Relaxed surfaces of MnNi2 (Immm)

Miller indices refer to the conventional cell with roughly a = 2.6 Å, b = 7.5 Å, c = 3.6 Å. A slab's termination, or an adsorbate's site, needn't be the most stable one. Unless it was free, the lattice is the bulk crystal's, which may come from another functional.

A (031) slab (24 Mn and 48 Ni atoms), relaxed in r2SCAN:
72
Lattice="7.5123 0 0 -2.2504 8.8506 0 0 0 24.5983" pbc="T T F"
Mn 3.698 0.825 7.11
Mn -1.183 5.25 7.11
Ni 6.231 0.734 7.211
Ni 1.178 0.801 7.194
Ni -0.001 2.997 7.198
Ni 2.467 3.028 7.18
Mn 4.992 2.992 7.151
Ni 1.35 5.159 7.211
Ni 3.809 5.226 7.194
Mn 0.111 7.417 7.151
Ni 2.63 7.422 7.198
Ni 5.098 7.453 7.18
Ni 2.499 0.006 9.211
Ni 4.99 0.022 9.162
Mn 1.318 2.237 9.227
Ni 3.823 2.195 9.228
Ni 6.314 2.199 9.206
Ni 0.109 4.447 9.162
Mn 2.622 4.392 9.231
Ni 5.13 4.432 9.211
Ni -1.059 6.62 9.228
Ni 1.433 6.625 9.206
Mn 3.949 6.663 9.227
Mn 5.253 8.818 9.231
Ni 0.101 1.431 11.276
Ni 2.593 1.44 11.256
Mn 5.098 1.405 11.269
Ni 1.433 3.634 11.303
Ni 3.918 3.632 11.273
Mn 6.437 3.668 11.259
Mn 0.216 5.831 11.269
Ni 2.732 5.856 11.276
Ni 5.224 5.865 11.256
Ni -0.963 8.058 11.273
Mn 1.555 8.093 11.259
Ni 4.064 8.059 11.303
Ni 3.906 0.634 13.342
Ni 6.398 0.643 13.322
Mn 1.401 0.669 13.33
Mn 2.693 2.832 13.339
Ni 0.184 2.866 13.296
Ni 5.212 2.867 13.325
Ni -0.976 5.06 13.342
Ni 1.517 5.069 13.322
Mn 4.032 5.094 13.33
Ni 0.33 7.292 13.325
Ni 2.815 7.291 13.296
Mn 5.324 7.257 13.339
Ni 1.508 2.053 15.436
Ni 4 2.068 15.388
Mn 6.508 2.107 15.367
Mn 0.299 4.262 15.371
Ni 2.816 4.3 15.392
Ni 5.307 4.305 15.371
Ni -0.882 6.493 15.388
Mn 1.627 6.532 15.367
Ni 4.139 6.478 15.436
Ni -2.066 8.725 15.392
Ni 0.426 8.73 15.371
Mn 2.93 8.688 15.371
Ni 0.267 1.34 17.387
Ni 5.321 1.273 17.404
Ni -0.85 3.472 17.418
Ni 1.618 3.502 17.4
Mn 4.137 3.507 17.448
Ni 0.439 5.699 17.404
Ni 2.898 5.765 17.387
Mn -0.744 7.933 17.448
Ni 1.781 7.897 17.418
Ni 4.249 7.928 17.4
Mn 2.801 1.249 17.488
Mn 5.432 5.674 17.488

A (130) slab (8 Mn and 16 Ni atoms), relaxed in r2SCAN:
24
Lattice="3.4695 0 0 -1.7347 5.4177 0 0 0 27.0473" pbc="T T F"
Mn 0 3.619 6.982
Ni 0 0.162 7.221
Ni 1.735 1.801 7.315
Ni 1.735 3.672 8.899
Mn 1.735 0.02 9.01
Ni 0 1.91 8.976
Ni 0 0.048 10.82
Mn 1.735 1.859 10.771
Ni 0 3.686 10.796
Ni 1.735 0.113 12.601
Ni 0 1.892 12.611
Mn 1.735 3.719 12.633
Mn 0 0.093 14.413
Ni 1.735 1.92 14.436
Ni 0 3.699 14.446
Ni 1.735 3.764 16.227
Ni 1.735 0.127 16.251
Mn 0 1.953 16.275
Mn 0 3.792 18.037
Ni 0 0.14 18.147
Ni 1.735 1.902 18.07
Ni 0 2.012 19.731
Ni 1.735 3.65 19.826
Mn 1.735 0.193 20.065

A (132) slab (20 Mn and 40 Ni atoms), relaxed in r2SCAN:
60
Lattice="7.5123 0 0 2.5566 7.2654 0 0 0 25.5685" pbc="T T F"
Mn 5.006 3.518 7.06
Mn 2.528 7.151 7.06
Ni 2.554 0.027 7.318
Ni 5.034 0.079 7.273
Ni 2.556 3.712 7.273
Ni 7.588 3.659 7.318
Ni 6.334 1.811 8.339
Ni 3.857 5.444 8.339
Mn 1.284 1.836 8.426
Ni 3.803 1.844 8.352
Mn 6.318 5.469 8.426
Ni 8.837 5.477 8.352
Ni 0.088 0.007 9.632
Ni 5.123 3.639 9.632
Ni 2.587 0.042 9.671
Mn 2.609 3.628 9.658
Ni 7.621 3.674 9.671
Mn 7.644 7.261 9.658
Ni 1.435 1.828 10.935
Ni 3.924 1.843 10.899
Mn 6.44 1.863 10.911
Mn 3.962 5.495 10.911
Ni 6.469 5.46 10.935
Ni 8.958 5.475 10.899
Ni 0.187 0.057 12.135
Ni 5.221 3.689 12.135
Mn 2.695 0.012 12.155
Ni 5.213 0.037 12.159
Mn 7.729 3.645 12.155
Ni 2.735 3.67 12.159
Ni 6.539 1.838 13.433
Ni 1.514 1.857 13.41
Mn 4.031 1.882 13.414
Ni 4.061 5.47 13.433
Ni 6.548 5.49 13.41
Mn 9.066 5.515 13.414
Ni 5.291 0.067 14.633
Ni 2.814 3.699 14.633
Mn 0.286 0.032 14.657
Ni 2.802 0.052 14.67
Mn 5.321 3.664 14.657
Ni 7.837 3.684 14.67
Mn 1.639 1.899 15.911
Ni 4.139 1.853 15.898
Ni 6.638 1.888 15.936
Ni 4.16 5.521 15.936
Mn 6.673 5.532 15.911
Ni 9.174 5.486 15.898
Mn 5.443 0.058 17.142
Mn 2.965 3.691 17.142
Ni 0.392 0.083 17.23
Ni 2.924 0.05 17.217
Ni 5.426 3.716 17.23
Ni 7.958 3.683 17.217
Ni 1.692 1.816 18.296
Ni 4.172 1.868 18.251
Ni 6.727 5.448 18.296
Ni 9.207 5.501 18.251
Mn 6.755 2.009 18.509
Mn 4.277 5.642 18.509

A (011) slab (16 Mn and 32 Ni atoms), relaxed in r2SCAN:
48
Lattice="5.6886 0 0 1.2602 7.5983 0 0 0 26.9252" pbc="T T F"
Mn 3.384 3.711 7.246
Mn 5.301 5.809 7.217
Ni 3.435 0.36 8.249
Ni 2.965 6.016 8.176
Ni 5.194 2.188 8.349
Ni 1.195 4.127 8.258
Ni 1.21 0.631 9.196
Ni 2.903 2.484 9.223
Ni 4.686 4.421 9.219
Ni 6.49 6.421 9.193
Mn 2.413 4.735 10.283
Mn 4.186 6.687 10.262
Mn 4.623 0.953 10.369
Mn 0.696 2.891 10.363
Ni 2.342 1.278 11.335
Ni 4.105 3.19 11.343
Ni 5.85 5.126 11.314
Ni 1.919 6.992 11.348
Ni 5.828 1.615 12.433
Ni 1.9 3.508 12.426
Ni 3.609 5.417 12.398
Ni 5.36 7.279 12.42
Mn 3.551 1.913 13.448
Mn 1.857 0.058 13.477
Mn 5.321 3.863 13.452
Mn 1.347 5.706 13.473
Ni 5.269 0.356 14.493
Ni 1.308 2.29 14.505
Ni 3.059 4.152 14.528
Ni 4.768 6.061 14.499
Ni 3.066 0.693 15.59
Ni 4.749 2.578 15.577
Ni 0.818 4.444 15.611
Ni 2.563 6.379 15.582
Mn 0.785 1.017 16.556
Mn 4.255 4.834 16.642
Mn 5.972 6.678 16.562
Mn 2.482 2.883 16.663
Ni 4.198 1.34 17.729
Ni 5.867 3.148 17.732
Ni 1.982 5.149 17.706
Ni 3.765 7.086 17.702
Ni 1.474 7.381 18.576
Ni 1.973 1.611 18.676
Ni 3.703 3.553 18.75
Ni 5.473 5.442 18.667
Mn 1.367 3.76 19.709
Mn 3.284 5.858 19.679

A (152) slab (24 Mn and 48 Ni atoms), relaxed in r2SCAN:
72
Lattice="5.6886 0 0 -0.8559 11.4374 0 0 0 26.5653" pbc="T T F"
Ni 2.167 1.434 7.319
Ni 4.584 7.153 7.319
Mn -0.326 4.816 7.427
Mn 2.09 10.534 7.427
Ni 0.013 2.263 7.978
Ni 2.43 7.981 7.978
Ni 2.941 5.61 8.224
Ni -0.331 11.329 8.224
Mn 3.455 3.238 8.565
Mn 0.183 8.956 8.565
Ni 4.015 0.759 8.832
Ni 0.743 6.478 8.832
Ni 1.198 4.014 9.192
Ni 3.614 9.733 9.192
Mn 1.763 1.629 9.635
Mn 4.179 7.348 9.635
Ni 4.677 4.895 9.94
Ni 1.404 10.614 9.94
Ni 5.152 2.441 10.328
Ni 1.88 8.16 10.328
Mn 2.391 5.696 10.655
Mn 4.808 11.414 10.655
Ni 2.949 3.287 11.04
Ni -0.323 9.006 11.04
Ni 3.429 0.861 11.331
Ni 0.157 6.58 11.331
Mn 0.69 4.155 11.691
Mn 3.106 9.874 11.691
Ni 1.188 1.707 12.062
Ni 3.605 7.425 12.062
Ni 4.119 4.987 12.4
Ni 0.847 10.706 12.4
Mn 4.613 2.536 12.785
Mn 1.34 8.255 12.785
Ni 5.168 0.109 13.118
Ni 1.895 5.827 13.118
Ni 2.356 3.412 13.447
Ni 4.773 9.13 13.447
Mn 2.911 0.985 13.781
Mn -0.361 6.703 13.781
Ni 0.132 4.252 14.166
Ni 2.549 9.971 14.166
Ni 0.647 1.814 14.503
Ni 3.063 7.533 14.503
Mn 3.562 5.084 14.874
Mn 0.29 10.803 14.874
Ni 4.095 2.66 15.234
Ni 0.823 8.378 15.234
Ni 4.575 0.233 15.526
Ni 1.303 5.952 15.526
Mn 1.861 3.544 15.91
Mn 4.277 9.262 15.91
Ni 2.372 1.079 16.238
Ni 4.788 6.798 16.238
Ni 5.264 4.344 16.625
Ni 1.992 10.063 16.625
Mn 0.073 1.892 16.93
Mn 2.489 7.61 16.93
Ni 3.054 5.225 17.373
Ni -0.219 10.944 17.373
Ni 3.509 2.761 17.733
Ni 0.237 8.48 17.733
Mn 4.069 0.283 18.001
Mn 0.796 6.002 18.001
Ni 1.311 3.629 18.341
Ni 3.727 9.348 18.341
Ni 1.822 1.258 18.587
Ni 4.238 6.977 18.587
Mn 4.578 4.423 19.138
Mn 1.306 10.142 19.138
Ni 5.357 2.087 19.247
Ni 2.084 7.805 19.247

A (132) slab (20 Mn and 40 Ni atoms), relaxed in r2SCAN:
60
Lattice="7.5123 0 0 2.5566 7.2654 0 0 0 25.5438" pbc="T T F"
Mn 3.707 1.725 7.079
Mn 8.741 5.358 7.079
Ni 1.222 1.87 7.287
Ni 6.33 1.854 7.278
Ni 3.852 5.487 7.278
Ni 6.257 5.503 7.287
Ni 5.025 0.018 8.312
Ni 2.547 3.651 8.312
Ni 2.491 0.027 8.393
Mn 5.018 3.592 8.361
Ni 7.526 3.66 8.393
Mn 10.053 7.225 8.361
Ni 3.836 1.793 9.63
Ni 8.871 5.425 9.63
Ni 6.313 1.819 9.661
Mn 1.317 1.854 9.676
Ni 3.836 5.452 9.661
Mn 6.351 5.487 9.676
Ni 0.098 0.016 10.898
Ni 2.591 0.051 10.889
Mn 2.62 3.625 10.878
Ni 5.132 3.648 10.898
Ni 7.626 3.683 10.889
Mn 7.655 7.257 10.878
Ni 3.916 1.835 12.136
Ni 8.95 5.467 12.136
Ni 1.429 1.824 12.166
Mn 6.436 1.863 12.152
Mn 3.958 5.496 12.152
Ni 6.463 5.457 12.166
Mn 2.694 0.014 13.392
Ni 5.214 0.042 13.408
Ni 0.189 0.053 13.378
Mn 7.728 3.646 13.392
Ni 2.736 3.675 13.408
Ni 5.223 3.685 13.378
Ni 1.52 1.862 14.646
Ni 6.554 5.494 14.646
Ni 6.538 1.826 14.655
Mn 4.031 1.885 14.666
Ni 4.061 5.459 14.655
Mn 9.066 5.518 14.666
Mn 0.3 0.023 15.868
Ni 2.816 0.058 15.883
Ni 5.293 0.084 15.914
Ni 2.815 3.717 15.914
Mn 5.335 3.656 15.868
Ni 7.851 3.69 15.883
Mn 1.634 1.918 17.183
Ni 4.104 1.859 17.231
Ni 6.638 1.85 17.151
Ni 4.161 5.483 17.151
Ni 9.139 5.492 17.231
Mn 6.668 5.551 17.183
Ni 0.395 0.007 18.257
Ni 2.799 0.023 18.266
Ni 5.429 3.64 18.257
Ni 7.834 3.656 18.266
Mn 5.423 0.152 18.464
Mn 2.945 3.784 18.464

A (121) slab (24 Mn and 48 Ni atoms), relaxed in r2SCAN:
72
Lattice="8.7946 0 0 -3.1928 8.5559 0 0 0 24.5925" pbc="T T F"
Ni -0.095 0.705 7.336
Ni 4.302 0.705 7.336
Ni 0.447 4.924 7.335
Ni 4.844 4.924 7.335
Mn 1.458 2.583 7.63
Mn 5.855 2.583 7.63
Mn -2.406 6.818 7.66
Mn 1.992 6.818 7.66
Ni 2.139 0.336 8.378
Ni 6.537 0.336 8.378
Ni -1.677 4.601 8.449
Ni 2.721 4.601 8.449
Ni -0.792 2.325 8.914
Ni 3.605 2.325 8.914
Ni -0.249 6.604 8.914
Ni 4.148 6.604 8.914
Mn 0.565 4.254 9.613
Mn 4.962 4.254 9.613
Mn 1.214 8.499 9.56
Mn 5.611 8.499 9.56
Ni 1.414 1.976 10.147
Ni 5.812 1.976 10.147
Ni 2.038 6.253 10.186
Ni 6.435 6.253 10.186
Ni 2.776 3.963 10.813
Ni 7.173 3.963 10.813
Ni -0.971 8.228 10.781
Ni 3.427 8.228 10.781
Mn 3.629 1.685 11.373
Mn 8.026 1.685 11.373
Mn -0.152 5.92 11.358
Mn 4.245 5.92 11.358
Ni 0.659 3.628 12.031
Ni 5.057 3.628 12.031
Ni 1.251 7.913 11.993
Ni 5.648 7.913 11.993
Ni 1.439 1.342 12.561
Ni 5.836 1.342 12.561
Ni 2.052 5.614 12.599
Ni 6.449 5.614 12.599
Mn 2.867 3.286 13.22
Mn 7.264 3.286 13.22
Mn -0.942 7.606 13.234
Mn 3.455 7.606 13.234
Ni 3.719 1.007 13.78
Ni 8.117 1.007 13.78
Ni -0.124 5.299 13.811
Ni 4.273 5.299 13.811
Ni 0.684 2.994 14.445
Ni 5.081 2.994 14.445
Ni 1.264 7.273 14.407
Ni 5.662 7.273 14.407
Mn 1.533 0.716 14.979
Mn 5.93 0.716 14.979
Mn 2.089 5.027 15.033
Mn 6.486 5.027 15.033
Ni 2.89 2.646 15.679
Ni 7.288 2.646 15.679
Ni -0.846 6.923 15.679
Ni 3.551 6.923 15.679
Ni 3.775 0.369 16.143
Ni 8.172 0.369 16.143
Ni -0.041 4.635 16.215
Ni 4.356 4.635 16.215
Mn 1.311 6.709 16.933
Mn 5.708 6.709 16.933
Mn 0.64 2.388 16.963
Mn 5.038 2.388 16.963
Ni 1.651 0.047 17.258
Ni 6.049 0.047 17.258
Ni 2.193 4.266 17.257
Ni 6.591 4.266 17.257

A (010) slab (12 Mn and 24 Ni atoms), relaxed in r2SCAN:
36
Lattice="3.4695 0 0 0 10.2966 0 0 0 25.7666" pbc="T T F"
Mn 0 2.473 7.172
Mn 0 5.317 7.211
Ni 1.735 3.877 8.309
Ni 1.735 1.275 8.509
Ni 1.735 6.465 8.525
Ni 1.735 9.002 8.499
Ni 0 0.019 9.631
Ni 0 7.752 9.591
Ni 0 2.582 9.658
Ni 0 5.169 9.688
Mn 1.735 8.998 10.949
Mn 1.735 1.341 10.989
Mn 1.735 3.861 10.958
Mn 1.735 6.487 11.009
Ni 0 0.024 12.233
Ni 0 5.176 12.232
Ni 0 2.608 12.279
Ni 0 7.758 12.269
Ni 1.735 1.33 13.534
Ni 1.735 3.892 13.498
Ni 1.735 6.474 13.535
Ni 1.735 9.042 13.487
Mn 0 0.012 14.777
Mn 0 2.652 14.817
Mn 0 5.163 14.758
Mn 0 7.789 14.809
Ni 1.735 1.335 16.135
Ni 1.735 6.482 16.078
Ni 1.735 9.068 16.109
Ni 1.735 3.899 16.175
Ni 0 5.185 17.241
Ni 0 0.078 17.258
Ni 0 2.648 17.268
Ni 0 7.774 17.458
Mn 1.735 6.333 18.555
Mn 1.735 9.178 18.595

A (001) slab (24 Mn and 48 Ni atoms), relaxed in r2SCAN:
72
Lattice="8.0814 0 0 -3.3363 9.7411 0 0 0 22.9537" pbc="T T F"
Mn 0.007 0.04 7.158
Ni 2.404 0.862 7.17
Ni 4.843 1.573 7.17
Mn 7.24 2.396 7.158
Ni 1.636 3.26 7.206
Ni 3.943 4.046 7.206
Mn -1.661 4.91 7.158
Ni 0.736 5.733 7.17
Ni 3.175 6.444 7.17
Mn 5.572 7.266 7.158
Ni -0.032 8.131 7.206
Ni 2.275 8.916 7.206
Ni 6.411 0.793 8.834
Ni 0.836 1.642 8.834
Ni 5.609 3.229 8.836
Ni -0.03 4.077 8.836
Ni 4.743 5.664 8.834
Ni -0.832 6.513 8.834
Ni 3.941 8.1 8.836
Ni -1.698 8.947 8.836
Mn 4.024 0.025 8.893
Mn 3.223 2.41 8.893
Mn 2.356 4.896 8.893
Mn 1.555 7.281 8.893
Mn 8.066 0.024 10.584
Ni 2.387 0.805 10.619
Ni 4.86 1.631 10.619
Mn -0.819 2.411 10.584
Ni 1.585 3.242 10.622
Ni 3.994 4.063 10.622
Mn 6.398 4.895 10.584
Ni 0.719 5.675 10.619
Ni 3.192 6.501 10.619
Mn -2.487 7.282 10.584
Ni -0.083 8.113 10.622
Ni 2.326 8.934 10.622
Ni 6.428 0.805 12.334
Ni 0.819 1.631 12.334
Ni 5.626 3.242 12.332
Ni -0.047 4.063 12.332
Ni 4.76 5.675 12.334
Ni -0.849 6.501 12.334
Ni 3.957 8.113 12.332
Ni -1.715 8.934 12.332
Mn 4.025 0.024 12.37
Mn 3.222 2.411 12.37
Mn 2.357 4.895 12.37
Mn 1.554 7.282 12.37
Mn 8.065 0.025 14.061
Ni 2.37 0.793 14.12
Ni 4.877 1.642 14.12
Mn -0.818 2.41 14.061
Ni 1.569 3.229 14.117
Ni 4.011 4.077 14.117
Mn 6.397 4.896 14.061
Ni 0.702 5.664 14.12
Ni 3.209 6.513 14.12
Mn -2.486 7.281 14.061
Ni -0.1 8.1 14.117
Ni 2.342 8.947 14.117
Ni 5.677 3.26 15.747
Ni -0.098 4.046 15.747
Ni 4.009 8.131 15.747
Ni -1.766 8.916 15.747
Mn 4.048 0.04 15.795
Ni 6.445 0.862 15.783
Ni 0.803 1.573 15.783
Mn 3.199 2.396 15.795
Mn 2.38 4.91 15.795
Ni 4.777 5.733 15.783
Ni -0.866 6.444 15.783
Mn 1.531 7.266 15.795

A (112) slab (16 Mn and 32 Ni atoms), relaxed in r2SCAN with the first 20 atoms held:
48
Lattice="5.6886 0 0 -2.3124 8.4852 0 0 0 25.1389" pbc="T T F"
Ni 1.901 1.524 10.434
Ni 0.745 5.766 10.434
Mn 0.189 3.344 10.891
Mn -0.967 7.586 10.891
Ni 5.364 0.937 11.375
Ni 4.208 5.179 11.375
Ni 3.622 2.817 11.858
Ni 2.466 7.06 11.858
Mn 3.108 0.41 12.341
Mn 1.952 4.653 12.341
Ni 1.396 2.23 12.798
Ni 0.24 6.473 12.798
Ni -0.313 4.059 13.263
Ni -1.469 8.302 13.263
Mn 4.82 1.637 13.721
Mn 3.664 5.879 13.721
Ni 3.15 3.472 14.204
Ni 1.994 7.715 14.204
Ni 2.564 1.11 14.687
Ni 1.408 5.353 14.687
Ni 4.689 1.499 7.343
Ni 3.533 5.741 7.343
Ni 3.074 3.311 7.71
Ni 1.917 7.554 7.71
Mn 2.337 0.835 7.916
Mn 1.181 5.078 7.916
Ni 0.796 2.712 8.545
Ni -0.36 6.954 8.545
Ni 0.213 0.294 9.01
Ni -0.944 4.537 9.01
Mn 4.149 2.106 9.546
Mn 2.993 6.349 9.546
Ni 2.451 3.957 9.965
Ni 1.294 8.2 9.965
Mn 0.903 2.956 15.152
Mn -0.253 7.199 15.152
Ni 0.325 0.547 15.625
Ni -0.831 4.789 15.625
Ni 4.307 2.387 16.144
Ni 3.151 6.629 16.144
Mn 2.629 4.238 16.576
Mn 1.473 8.481 16.576
Ni 2.086 1.82 16.975
Ni 0.929 6.063 16.975
Ni 0.351 3.667 17.402
Ni -0.806 7.909 17.402
Mn -0.04 1.381 18
Mn -1.196 5.624 18

A (152) slab (24 Mn and 48 Ni atoms), relaxed in r2SCAN:
72
Lattice="5.6886 0 0 -0.8559 11.4374 0 0 0 26.5172" pbc="T T F"
Ni 3.921 3.013 7.304
Ni 0.648 8.732 7.304
Mn 4.645 0.678 7.471
Mn 1.372 6.397 7.471
Ni 1.722 3.83 7.948
Ni 4.138 9.549 7.948
Ni 2.237 1.495 8.191
Ni 4.654 7.213 8.191
Mn 5.211 4.813 8.471
Mn 1.939 10.531 8.471
Ni 0.045 2.344 8.871
Ni 2.461 8.062 8.871
Ni 2.964 5.584 9.19
Ni -0.308 11.303 9.19
Mn 3.467 3.16 9.628
Mn 0.195 8.878 9.628
Ni 4.009 0.721 9.934
Ni 0.736 6.44 9.934
Ni 1.198 4.038 10.275
Ni 3.614 9.756 10.275
Mn 1.746 1.598 10.621
Mn 4.162 7.316 10.621
Ni 4.664 4.876 10.981
Ni 1.392 10.594 10.981
Ni 5.173 2.429 11.335
Ni 1.901 8.147 11.335
Mn 2.401 5.701 11.695
Mn 4.817 11.42 11.695
Ni 2.947 3.274 12.057
Ni -0.325 8.993 12.057
Ni 3.421 0.855 12.355
Ni 0.149 6.574 12.355
Mn 0.693 4.155 12.725
Mn 3.109 9.874 12.725
Ni 1.194 1.704 13.084
Ni 3.61 7.423 13.084
Ni 4.116 4.983 13.434
Ni 0.844 10.702 13.434
Mn 4.617 2.532 13.792
Mn 1.345 8.251 13.792
Ni 5.161 0.114 14.163
Ni 1.889 5.832 14.163
Ni 2.363 3.413 14.46
Ni 4.779 9.132 14.46
Mn 2.909 0.986 14.822
Mn -0.363 6.705 14.822
Ni 0.137 4.259 15.183
Ni 2.553 9.977 15.183
Ni 0.646 1.811 15.536
Ni 3.062 7.53 15.536
Mn 3.564 5.09 15.896
Mn 0.292 10.808 15.896
Ni 4.112 2.65 16.242
Ni 0.84 8.368 16.242
Ni 4.573 0.247 16.584
Ni 1.301 5.966 16.584
Mn 1.843 3.528 16.889
Mn 4.259 9.246 16.889
Ni 2.346 1.103 17.327
Ni 4.762 6.822 17.327
Ni 5.265 4.344 17.647
Ni 1.993 10.062 17.647
Mn 0.098 1.875 18.046
Mn 2.515 7.593 18.046
Ni 3.072 5.193 18.326
Ni -0.2 10.911 18.326
Ni 3.588 2.857 18.57
Ni 0.316 8.575 18.57
Mn 3.937 0.29 19.046
Mn 0.665 6.009 19.046
Ni 1.389 3.674 19.213
Ni 3.805 9.393 19.213
